Relaxed structures: Pna21 ZnSiN2(010) on F-43m BAs(110)

2 cells of ZnSiN2(010) on 3 of BAs(110), with [001] along [001]; the film is strained by −3.0% and −4.8% in the plane and +3.2% along its normal. The learned potential PET-MAD placed the film on the substrate, for up to three pairs of terminations. DFT then relaxed up to 6 Å on each side of the interface, with the rest of the substrate held and the rest of the film rigid, and the same atoms of each slab alone.

The strained slab of Pna21 ZnSiN2(010) alone (48 N, 24 Si and 24 Zn atoms), relaxed in r2SCAN+rVV10:
96
Lattice="0 4.7805 0 -10.1409 0 0 0 0 32" pbc="T T F"
N -6.211 0.709 6.884
N -1.14 0.709 6.884
Zn -7.995 0.015 7.181
Zn -2.924 0.015 7.181
N -8.059 2.889 7.319
N -2.989 2.889 7.319
Si -6.518 2.234 7.387
Si -1.448 2.234 7.387
N -5.503 2.9 8.58
N -0.433 2.9 8.58
Zn -5.591 0.083 8.69
Zn -0.52 0.083 8.69
Si -8.919 2.441 8.739
Si -3.848 2.441 8.739
N -8.793 0.744 8.925
N -3.723 0.744 8.925
N -8.293 3.133 10.194
N -3.222 3.133 10.194
Si -8.162 0.053 10.366
Si -3.092 0.053 10.366
Zn -6.406 2.473 10.39
Zn -1.335 2.473 10.39
N -6.5 0.492 10.533
N -1.429 0.492 10.533
N -9.04 0.501 11.793
N -3.97 0.501 11.793
Si -5.627 0.058 11.966
Si -0.557 0.058 11.966
Zn -8.919 2.477 11.988
Zn -3.849 2.477 11.988
N -5.737 3.138 12.149
N -0.666 3.138 12.149
N -6.265 0.744 13.409
N -1.194 0.744 13.409
Zn -8.157 0.088 13.571
Zn -3.087 0.088 13.571
Si -6.371 2.446 13.585
Si -1.3 2.446 13.585
N -8.026 2.892 13.766
N -2.956 2.892 13.766
N -5.492 2.893 15.011
N -0.421 2.893 15.011
Zn -5.622 0.089 15.205
Zn -0.551 0.089 15.205
Si -8.907 2.446 15.192
Si -3.837 2.446 15.192
N -8.799 0.744 15.366
N -3.729 0.744 15.366
N -8.269 3.132 16.631
N -3.199 3.132 16.631
Si -8.17 0.054 16.806
Si -3.099 0.054 16.806
Zn -6.386 2.475 16.797
Zn -1.315 2.475 16.797
N -6.516 0.499 16.992
N -1.446 0.499 16.992
N -9.051 0.501 18.228
N -3.981 0.501 18.228
Si -5.634 0.055 18.415
Si -0.564 0.055 18.415
Zn -8.921 2.476 18.426
Zn -3.85 2.476 18.426
N -5.734 3.134 18.592
N -0.663 3.134 18.592
N -6.265 0.744 19.854
N -1.194 0.744 19.854
Zn -8.153 0.086 20.003
Zn -3.082 0.086 20.003
Si -6.371 2.446 20.032
Si -1.3 2.446 20.032
N -8.027 2.891 20.201
N -2.956 2.891 20.201
N -5.496 2.882 21.464
N -0.426 2.882 21.464
Zn -5.597 0.08 21.607
Zn -0.526 0.08 21.607
Si -8.906 2.442 21.626
Si -3.835 2.442 21.626
N -8.781 0.738 21.797
N -3.71 0.738 21.797
N -8.273 3.129 23.068
N -3.203 3.129 23.068
Si -8.154 0.048 23.248
Si -3.084 0.048 23.248
Zn -6.409 2.475 23.302
Zn -1.338 2.475 23.302
N -6.502 0.513 23.412
N -1.431 0.513 23.412
Si -5.482 4.626 24.591
Si -0.411 4.626 24.591
N -9.011 0.497 24.668
N -3.94 0.497 24.668
Zn -9.095 2.398 24.794
Zn -4.024 2.398 24.794
N -5.794 3.109 25.115
N -0.724 3.109 25.115

The interface (42 As, 42 B, 48 N, 24 Si and 24 Zn atoms), relaxed in r2SCAN+rVV10:
180
Lattice="0 4.7805 0 -10.1409 0 0 0 0 56" pbc="T T F"
As -6.764 1.116 7.076
As -3.384 1.116 7.076
As -0.003 1.116 7.076
B -8.454 2.119 7.603
B -5.073 2.119 7.603
B -1.693 2.119 7.603
As -8.451 3.611 8.917
As -5.071 3.611 8.917
As -1.69 3.611 8.917
B -6.762 4.776 8.902
B -3.381 4.776 8.902
B -0.001 4.776 8.902
As -10.138 1.188 10.603
As -6.758 1.188 10.603
As -3.378 1.188 10.603
B -8.448 2.383 10.62
B -5.068 2.383 10.62
B -1.688 2.383 10.62
B -6.761 0 12.295
B -3.38 0 12.295
B 0 0 12.295
As -8.451 3.585 12.295
As -5.07 3.585 12.295
As -1.69 3.585 12.295
As -6.761 1.195 13.985
As -3.38 1.195 13.985
As 0 1.195 13.985
B -8.451 2.39 13.985
B -5.07 2.39 13.985
B -1.69 2.39 13.985
B -6.761 0 15.676
B -3.38 0 15.676
B 0 0 15.676
As -8.451 3.585 15.676
As -5.07 3.585 15.676
As -1.69 3.585 15.676
As -6.761 1.195 17.366
As -3.38 1.195 17.366
As 0 1.195 17.366
B -8.451 2.39 17.366
B -5.07 2.39 17.366
B -1.69 2.39 17.366
B -6.761 0 19.056
B -3.38 0 19.056
B 0 0 19.056
As -8.451 3.585 19.056
As -5.07 3.585 19.056
As -1.69 3.585 19.056
As -6.761 1.195 20.746
As -3.38 1.195 20.746
As 0 1.195 20.746
B -8.451 2.39 20.746
B -5.07 2.39 20.746
B -1.69 2.39 20.746
B -6.761 0 22.436
B -3.38 0 22.436
B 0 0 22.436
As -8.451 3.585 22.436
As -5.07 3.585 22.436
As -1.69 3.585 22.436
As -6.761 1.195 24.126
As -3.38 1.195 24.126
As 0 1.195 24.126
B -8.451 2.39 24.126
B -5.07 2.39 24.126
B -1.69 2.39 24.126
B -0.016 0.016 25.845
As -8.461 3.585 25.775
As -5.056 3.584 25.767
As -1.69 3.6 25.848
B -6.762 4.756 25.794
B -3.36 0.01 25.857
B -5.065 2.327 27.351
B -8.434 2.366 27.4
As -6.753 1.163 27.467
As -3.365 1.21 27.614
As -0.01 1.229 27.577
B -1.698 2.446 27.577
As -5.104 3.505 28.927
As -8.396 3.578 28.991
B -6.738 4.712 29.131
B -9.927 0.03 29.347
As -1.735 3.721 29.401
B -3.748 0.104 29.462
N -9.662 0.643 30.713
N -4.354 0.583 30.734
Zn -8.562 2.292 30.819
Si -6.162 0.558 30.941
N -1.647 2.5 30.954
Zn -4.552 2.647 31.012
Si -1.134 0.887 31.074
N -6.493 2.169 31.345
N -1.784 0.073 32.407
N -6.779 4.62 32.442
Zn -8.688 0.455 32.603
Zn -3.715 0.651 32.629
Si -2.002 3.152 32.559
Si -6.96 2.947 32.738
N -3.63 2.693 32.826
N -8.633 2.525 32.871
N -1.085 2.638 33.943
Zn -6.245 0.6 34.24
N -6.101 2.583 34.186
Si -9.56 3.03 34.206
Zn -1.161 0.67 34.265
Si -4.461 3.077 34.287
N -4.335 0.001 34.424
N -9.44 4.732 34.402
N -8.964 2.352 35.675
N -3.788 2.383 35.705
Si -8.806 0.654 35.846
Zn -1.913 3.033 35.828
Si -3.715 0.682 35.867
Zn -7.06 3.018 35.881
N -7.151 0.221 36.038
N -2.055 0.227 36.027
N -9.679 0.219 37.277
N -4.609 0.219 37.277
Si -6.262 0.665 37.464
Si -1.191 0.665 37.464
Zn -9.549 3.024 37.475
Zn -4.478 3.024 37.475
N -6.361 2.366 37.641
N -1.291 2.366 37.641
N -6.893 4.756 38.903
N -1.822 4.756 38.903
Zn -8.785 0.632 39.065
Zn -3.715 0.632 39.065
Si -6.998 3.054 39.079
Si -1.928 3.054 39.079
N -8.654 2.608 39.26
N -3.584 2.608 39.26
N -6.12 2.607 40.505
N -1.049 2.607 40.505
Zn -6.25 0.631 40.7
Zn -1.179 0.631 40.7
Si -9.535 3.054 40.686
Si -4.465 3.054 40.686
N -9.427 4.756 40.86
N -4.357 4.756 40.86
N -8.897 2.368 42.125
N -3.826 2.368 42.125
Si -8.797 0.665 42.3
Si -3.727 0.665 42.3
Zn -7.014 3.025 42.291
Zn -1.943 3.025 42.291
N -7.144 0.221 42.486
N -2.073 0.221 42.486
N -9.679 0.219 43.722
N -4.609 0.219 43.722
Si -6.261 0.668 43.909
Si -1.191 0.668 43.909
Zn -9.548 3.024 43.914
Zn -4.478 3.024 43.914
N -6.365 2.371 44.078
N -1.295 2.371 44.078
N -6.886 4.765 45.354
N -1.815 4.765 45.354
Zn -8.773 0.637 45.465
Zn -3.702 0.637 45.465
Si -6.996 3.062 45.518
Si -1.925 3.062 45.518
N -8.654 2.611 45.694
N -3.584 2.611 45.694
N -6.12 2.613 46.942
N -1.05 2.613 46.942
Si -9.541 3.04 47.132
Si -4.47 3.04 47.132
Zn -6.214 0.644 47.189
Zn -1.144 0.644 47.189
N -9.435 4.747 47.28
N -4.364 4.747 47.28
Si -8.525 0.758 48.456
Si -3.454 0.758 48.456
N -8.907 2.365 48.569
N -3.837 2.365 48.569
Zn -7.085 3.127 48.694
Zn -2.014 3.127 48.694
N -7.061 0.232 48.984
N -1.99 0.232 48.984

The strained slab of Pna21 ZnSiN2(010) alone (48 N, 24 Si and 24 Zn atoms), relaxed in r2SCAN+rVV10:
96
Lattice="0 4.7805 0 -10.1409 0 0 0 0 32" pbc="T T F"
N -9.578 0.245 6.888
N -4.507 0.244 6.888
Zn -9.598 3.131 7.17
Zn -4.527 3.131 7.17
N -6.358 2.371 7.303
N -1.288 2.372 7.303
Si -5.977 0.766 7.403
Si -0.907 0.766 7.403
N -6.886 4.754 8.588
N -1.816 4.753 8.588
Zn -8.743 0.649 8.691
Zn -3.672 0.649 8.691
Si -6.999 3.046 8.736
Si -1.928 3.046 8.736
N -8.65 2.619 8.929
N -3.58 2.619 8.929
N -6.116 2.621 10.181
N -1.046 2.621 10.181
Zn -6.232 0.644 10.409
Zn -1.162 0.644 10.409
Si -9.526 3.066 10.357
Si -4.456 3.066 10.357
N -9.412 4.768 10.524
N -4.342 4.768 10.524
N -8.894 2.375 11.799
N -3.823 2.375 11.799
Si -8.788 0.673 11.968
Si -3.718 0.673 11.968
Zn -7.003 3.03 11.964
Zn -1.932 3.03 11.964
N -7.134 0.226 12.16
N -2.064 0.226 12.16
N -9.668 0.227 13.393
N -4.598 0.227 13.393
Si -6.251 0.673 13.58
Si -1.181 0.673 13.58
Zn -9.538 3.033 13.591
Zn -4.468 3.033 13.591
N -6.351 2.375 13.757
N -1.28 2.375 13.757
N -6.882 4.765 15.019
N -1.811 4.765 15.019
Zn -8.774 0.64 15.181
Zn -3.704 0.64 15.181
Si -6.988 3.063 15.195
Si -1.917 3.063 15.195
N -8.643 2.617 15.377
N -3.573 2.617 15.377
N -6.109 2.616 16.622
N -1.039 2.616 16.622
Zn -6.239 0.639 16.816
Zn -1.169 0.639 16.816
Si -9.524 3.062 16.802
Si -4.454 3.062 16.802
N -9.416 4.765 16.976
N -4.346 4.765 16.976
N -8.886 2.376 18.241
N -3.816 2.376 18.241
Si -8.787 0.674 18.416
Si -3.716 0.674 18.416
Zn -7.003 3.033 18.407
Zn -1.933 3.033 18.407
N -7.133 0.229 18.602
N -2.063 0.229 18.602
N -9.668 0.227 19.839
N -4.598 0.227 19.839
Si -6.25 0.677 20.025
Si -1.18 0.677 20.025
Zn -9.537 3.032 20.03
Zn -4.467 3.032 20.03
N -6.354 2.38 20.194
N -1.284 2.38 20.194
N -6.875 4.774 21.47
N -1.805 4.774 21.47
Zn -8.762 0.645 21.581
Zn -3.692 0.645 21.581
Si -6.985 3.07 21.634
Si -1.914 3.07 21.634
N -8.644 2.62 21.81
N -3.573 2.62 21.81
N -6.109 2.622 23.058
N -1.039 2.622 23.058
Si -9.53 3.048 23.248
Si -4.46 3.048 23.248
Zn -6.204 0.653 23.305
Zn -1.133 0.653 23.305
N -9.424 4.756 23.396
N -4.354 4.756 23.396
Si -8.514 0.767 24.572
Si -3.444 0.767 24.572
N -8.897 2.373 24.685
N -3.826 2.373 24.685
Zn -7.074 3.136 24.81
Zn -2.003 3.136 24.81
N -7.05 0.241 25.1
N -1.98 0.241 25.1
